Relaxed surfaces of Sc2Ni2In (Cmmm)

Miller indices refer to the conventional cell with roughly a = 3.7 Å, b = 13.7 Å, c = 3.3 Å. A slab's termination, or an adsorbate's site, needn't be the most stable one. Unless it was free, the lattice is the bulk crystal's, which may come from another functional.

A (010) slab (2 In, 4 Ni and 4 Sc atoms), relaxed in RPBE with the first 4 atoms held:
10
Lattice="3.4236 0 0 0 3.8303 0 0 0 26.9351" pbc="T T F"
Sc 0 1.915 10.494
In 1.712 0 12.476
Sc 0 1.915 14.459
Ni 1.712 0 15.226
Sc 0 0 7.526
Ni 1.712 1.915 8.201
Ni 1.712 0 9.713
Ni 1.712 1.915 16.737
Sc 0 0 17.504
In 1.712 1.915 19.505

A (010) slab with N added as an adsorbate (4 In, 1 N, 8 Ni and 8 Sc atoms), relaxed in RPBE with the first 12 atoms held:
21
Lattice="3.4236 3.8303 0 -3.4236 3.8303 0 0 0 26.9351" pbc="T T F"
In -1.712 1.915 6.18
In 1.712 1.915 6.18
Sc 0 0 8.181
Sc 0 3.83 8.181
Ni -1.712 1.915 8.948
Ni 1.712 1.915 8.948
Ni -1.712 3.83 10.459
Ni 1.712 3.83 10.459
Sc 0 1.915 11.226
Sc 0 5.745 11.226
In -1.712 3.83 13.209
In 1.712 3.83 13.209
Sc 0 5.745 15.131
Sc 0 1.915 15.24
Ni -1.712 3.83 15.935
Ni 1.712 3.83 15.935
Ni -1.53 5.745 17.487
Ni 1.53 5.745 17.487
Sc 0 0.115 18.168
Sc 0 3.715 18.168
N 0 5.745 18.65

A (010) slab with N added as an adsorbate (4 In, 1 N, 8 Ni and 8 Sc atoms), relaxed in RPBE with the first 12 atoms held:
21
Lattice="3.4236 3.8303 0 -3.4236 3.8303 0 0 0 26.9351" pbc="T T F"
In -1.712 1.915 6.18
In 1.712 1.915 6.18
Sc 0 0 8.181
Sc 0 3.83 8.181
Ni -1.712 1.915 8.948
Ni 1.712 1.915 8.948
Ni -1.712 3.83 10.459
Ni 1.712 3.83 10.459
Sc 0 1.915 11.226
Sc 0 5.745 11.226
In -1.712 3.83 13.209
In 1.712 3.83 13.209
Sc 0.027 1.899 15.194
Sc -0.027 5.729 15.194
Ni -1.712 3.738 15.944
Ni 1.712 3.807 15.919
Ni 1.712 1.939 17.356
Ni 1.712 5.604 17.387
Sc -3.303 3.729 18.339
Sc -0.121 3.729 18.339
N -1.712 4.797 18.955

A (010) slab with N added as an adsorbate (4 In, 1 N, 8 Ni and 8 Sc atoms), relaxed in RPBE with the first 12 atoms held:
21
Lattice="3.4236 3.8303 0 -3.4236 3.8303 0 0 0 26.9351" pbc="T T F"
In -1.712 1.915 6.18
In 1.712 1.915 6.18
Sc 0 0 8.181
Sc 0 3.83 8.181
Ni -1.712 1.915 8.948
Ni 1.712 1.915 8.948
Ni -1.712 3.83 10.459
Ni 1.712 3.83 10.459
Sc 0 1.915 11.226
Sc 0 5.745 11.226
In -1.712 3.83 13.209
In 1.712 3.83 13.209
Sc 0 1.915 15.165
Sc 0 5.745 15.165
Ni 1.712 3.83 15.884
Ni -1.712 3.83 15.977
Ni 1.712 1.942 17.448
Ni 1.712 5.719 17.448
N 1.712 3.83 17.811
Sc -3.213 3.83 18.283
Sc -0.211 3.83 18.283
